Relaxed structures from a DFT study of F on O's site next to a vacancy of O in SiO2 (P3221)

They can include metastable forms, forms that only their symmetry keeps from distorting, and reference structures, such as a clean host or a free molecule. Many lattices were held, and may come from another functional. Learned potentials proposed many of the starting structures, and made any amorphous part.

A supercell with the defect (1 F, 46 O and 24 Si atoms, net moment 1 μB), relaxed in r2SCAN:
71
Lattice="0 -8.5203 -5.416 0 8.5203 -5.416 9.8384 0 -5.416" pbc="T T T"
O 8.211 0.641 -13.826
O 6.314 -1.131 -13.335
O 8.753 3.132 -13.285
Si 7.294 -0.038 -12.673
Si 9.709 4.268 -12.666
O 6.365 1.068 -11.952
O 8.77 5.412 -12.032
O 9.119 -3.319 -11.648
O 8.246 -0.763 -11.589
O 5.752 3.602 -11.526
O 3.292 -0.531 -11.393
Si 3.801 -1.949 -10.806
Si 6.209 2.221 -10.833
Si 8.706 6.462 -10.807
Si 8.783 -2.021 -10.736
O 2.71 2.603 -10.28
O 7.602 -5.966 -10.165
O 5.268 -1.727 -10.175
O 7.639 2.464 -10.125
O 5.138 1.781 -9.709
O 7.668 5.949 -9.686
O 2.823 -2.484 -9.635
O 7.705 -2.479 -9.626
Si 8.661 -6.469 -9.065
Si 3.671 2.069 -9.094
Si 6.218 6.253 -9.061
Si 1.365 -2.346 -8.96
Si 6.241 -2.267 -9.003
Si 8.654 1.904 -9.016
O 5.687 -3.666 -8.422
O 8.178 0.502 -8.388
O 3.131 0.695 -8.441
O 5.658 4.89 -8.412
O 1.001 -3.737 -8.198
O 3.828 -5.426 -7.858
O 1.361 -1.157 -7.857
O 3.741 3.186 -7.919
O 6.299 -1.205 -7.782
F 8.673 2.945 -7.819
Si 4.784 -4.283 -7.234
Si 7.258 -0.06 -7.173
Si 2.283 0.017 -7.246
Si 4.712 4.288 -7.25
O 1.367 -7.331 -6.635
Si 0.766 -3.96 -6.571
O 3.859 -3.145 -6.559
O 6.338 1.123 -6.581
O 3.84 5.471 -6.579
O 1.33 1.116 -6.548
O 3.285 -0.604 -6.137
O 0.792 3.643 -6.075
O 5.627 3.611 -6.105
O 8.214 -0.64 -6.001
Si 1.25 -6.099 -5.578
Si 3.78 -1.973 -5.441
Si 1.281 2.259 -5.409
Si 6.184 2.256 -5.438
O 5.247 -1.735 -4.82
O 2.737 2.491 -4.764
O 0.315 6.577 -4.7
O 0.305 -1.544 -4.585
O 0.25 -6.587 -4.385
O 5.185 1.728 -4.284
O 2.793 -2.402 -4.231
O 0.28 1.783 -4.23
Si 3.745 1.979 -3.613
Si 1.348 -2.205 -3.54
O 0.803 -3.637 -3.012
O 3.243 0.588 -2.969
O 1.448 -1.208 -2.279
Si 2.342 0.022 -1.749

A supercell with the defect (1 F, 46 O and 24 Si atoms, net moment 1 μB), relaxed in HSE06:
71
Lattice="0 -8.5203 -5.416 0 8.5203 -5.416 9.8384 0 -5.416" pbc="T T T"
O 8.218 0.651 -13.818
O 6.323 -1.12 -13.351
O 8.769 3.137 -13.293
Si 7.303 -0.041 -12.677
Si 9.72 4.266 -12.665
O 8.78 5.399 -12.021
O 6.38 1.055 -11.941
O 9.121 -3.334 -11.638
O 8.251 -0.784 -11.608
O 5.76 3.586 -11.542
O 3.282 -0.547 -11.401
Si 3.79 -1.958 -10.805
Si 6.207 2.213 -10.836
Si 8.702 6.452 -10.807
Si 8.773 -2.033 -10.742
O 2.694 2.608 -10.265
O 5.246 -1.721 -10.161
O 7.585 -5.963 -10.147
O 7.623 2.465 -10.111
O 5.123 1.781 -9.727
O 7.654 5.944 -9.699
O 2.805 -2.492 -9.648
O 7.683 -2.481 -9.647
Si 8.66 -6.465 -9.066
Si 3.669 2.076 -9.095
Si 6.215 6.257 -9.062
Si 1.359 -2.343 -8.957
Si 6.231 -2.258 -9.005
Si 8.649 1.912 -9.014
O 5.683 -3.65 -8.412
O 8.185 0.517 -8.376
O 3.135 0.708 -8.433
O 5.666 4.902 -8.397
O 1.002 -3.725 -8.185
O 3.837 -5.421 -7.866
O 1.371 -1.148 -7.868
O 3.756 3.193 -7.929
O 6.31 -1.194 -7.793
F 8.681 2.957 -7.827
Si 4.789 -4.285 -7.233
Si 7.267 -0.06 -7.172
Si 2.293 0.015 -7.248
Si 4.721 4.287 -7.248
O 1.38 -7.327 -6.632
Si 0.767 -3.961 -6.566
O 6.35 1.114 -6.568
O 3.848 5.459 -6.568
O 3.862 -3.164 -6.541
O 1.345 1.103 -6.535
O 3.294 -0.621 -6.154
O 0.802 3.63 -6.087
O 5.632 3.598 -6.113
O 8.218 -0.655 -6.009
Si 1.248 -6.1 -5.578
Si 3.774 -1.981 -5.441
Si 6.181 2.249 -5.435
Si 1.279 2.252 -5.408
O 5.233 -1.741 -4.81
O 2.723 2.489 -4.749
O 0.299 6.575 -4.684
O 0.285 -1.553 -4.58
O 0.232 -6.588 -4.406
O 5.17 1.725 -4.296
O 2.777 -2.392 -4.241
O 0.264 1.787 -4.244
Si 3.743 1.981 -3.611
Si 1.338 -2.197 -3.544
O 0.808 -3.625 -3.001
O 3.252 0.595 -2.957
O 1.443 -1.19 -2.295
Si 2.344 0.024 -1.752

A supercell with the defect (1 F, 46 O and 24 Si atoms, net moment 1 μB), relaxed in PBEsol:
71
Lattice="0 -8.5203 -5.416 0 8.5203 -5.416 9.8384 0 -5.416" pbc="T T T"
O 8.204 0.617 -13.849
O 6.284 -1.138 -13.321
O 8.737 3.111 -13.259
Si 7.28 -0.037 -12.676
Si 9.697 4.268 -12.665
O 6.354 1.09 -11.967
O 8.746 5.422 -12.047
O 9.116 -3.316 -11.658
O 8.238 -0.748 -11.578
O 5.746 3.63 -11.505
O 3.297 -0.506 -11.383
Si 3.808 -1.938 -10.809
Si 6.217 2.237 -10.828
Si 8.708 6.468 -10.806
Si 8.788 -2.014 -10.734
O 2.732 2.612 -10.296
O 7.624 -5.949 -10.182
O 5.292 -1.714 -10.195
O 7.661 2.489 -10.133
O 5.162 1.775 -9.686
O 7.686 5.946 -9.664
O 2.847 -2.483 -9.619
O 7.724 -2.491 -9.607
Si 8.666 -6.477 -9.063
Si 3.677 2.063 -9.093
Si 6.216 6.248 -9.062
Si 1.373 -2.351 -8.959
Si 6.243 -2.272 -9.003
Si 8.663 1.905 -9.01
O 3.132 0.672 -8.459
O 5.678 -3.683 -8.44
O 8.176 0.487 -8.406
O 5.655 4.868 -8.427
O 1.012 -3.756 -8.203
O 3.723 3.172 -7.9
O 3.813 -5.446 -7.84
O 1.341 -1.165 -7.841
O 6.282 -1.214 -7.767
F 8.682 2.937 -7.794
Si 4.772 -4.284 -7.235
Si 7.252 -0.058 -7.175
Si 2.274 0.019 -7.247
Si 4.702 4.288 -7.248
O 1.35 -7.324 -6.651
Si 0.784 -3.94 -6.561
O 3.826 -3.137 -6.581
O 1.313 1.135 -6.571
O 6.324 1.137 -6.599
O 3.822 5.485 -6.595
O 3.278 -0.583 -6.118
O 5.622 3.632 -6.084
O 0.793 3.672 -6.059
O 8.214 -0.62 -5.987
Si 1.256 -6.092 -5.578
Si 3.775 -1.971 -5.444
Si 1.287 2.271 -5.412
Si 6.19 2.263 -5.435
O 5.261 -1.736 -4.843
O 2.761 2.502 -4.786
O 0.336 6.58 -4.719
O 0.322 -1.521 -4.596
O 0.274 -6.595 -4.364
O 5.208 1.714 -4.265
O 2.81 -2.419 -4.214
O 0.303 1.778 -4.215
Si 3.749 1.968 -3.616
Si 1.348 -2.213 -3.541
O 0.788 -3.657 -3.035
O 3.232 0.562 -2.994
O 1.435 -1.23 -2.255
Si 2.334 0.019 -1.752

A supercell with the defect (1 F, 46 O and 24 Si atoms, net moment 1 μB), relaxed in RPBE:
71
Lattice="0 -8.5203 -5.416 0 8.5203 -5.416 9.8384 0 -5.416" pbc="T T T"
O 8.196 0.597 -13.86
O 6.275 -1.164 -13.293
O 8.727 3.098 -13.242
Si 7.268 -0.038 -12.673
Si 9.692 4.266 -12.66
O 6.322 1.099 -11.991
O 8.735 5.429 -12.05
O 9.083 -3.308 -11.685
O 8.235 -0.716 -11.555
O 5.754 3.654 -11.493
O 3.29 -0.493 -11.373
Si 3.811 -1.933 -10.812
Si 6.219 2.242 -10.835
Si 8.714 6.478 -10.803
Si 8.787 -2.007 -10.738
O 2.743 2.624 -10.303
O 7.65 -5.943 -10.197
O 5.306 -1.704 -10.211
O 7.686 2.482 -10.171
O 0.294 1.904 -9.758
O 5.178 1.773 -9.674
O 2.862 -2.494 -9.61
O 7.738 -2.495 -9.594
O 7.716 5.937 -9.638
Si 8.672 -6.488 -9.059
Si 3.681 2.06 -9.091
Si 6.231 6.23 -9.052
Si 1.376 -2.353 -8.961
Si 6.246 -2.271 -9.007
Si 8.665 1.907 -9.016
O 5.683 -3.694 -8.454
O 3.134 0.658 -8.468
O 8.179 0.481 -8.413
O 5.669 4.837 -8.434
O 0.999 -3.771 -8.223
O 3.714 3.16 -7.881
O 3.811 -5.454 -7.827
O 1.335 -1.174 -7.826
O 6.263 -1.211 -7.765
F 8.632 2.952 -7.802
Si 4.773 -4.279 -7.237
Si 7.242 -0.051 -7.177
Si 2.273 0.021 -7.241
Si 4.703 4.285 -7.242
O 1.333 -7.318 -6.663
Si 0.758 -3.946 -6.572
O 3.825 -3.121 -6.593
O 1.301 1.142 -6.573
O 6.307 1.153 -6.614
O 3.814 5.495 -6.611
O 3.286 -0.564 -6.101
O 5.625 3.655 -6.058
O 8.204 -0.605 -5.977
O 0.798 3.689 -6.043
Si 1.253 -6.09 -5.573
Si 3.789 -1.963 -5.439
Si 1.296 2.279 -5.405
Si 6.2 2.271 -5.432
O 5.285 -1.735 -4.842
O 2.785 2.509 -4.797
O 0.356 6.608 -4.735
O 0.34 -1.523 -4.615
O 2.826 -2.431 -4.205
O 5.234 1.703 -4.247
O 0.325 1.786 -4.189
Si 3.762 1.961 -3.613
Si 1.353 -2.222 -3.543
O 0.787 -3.672 -3.043
O 3.234 0.549 -3.002
O 1.419 -1.236 -2.251
Si 2.324 0.019 -1.753
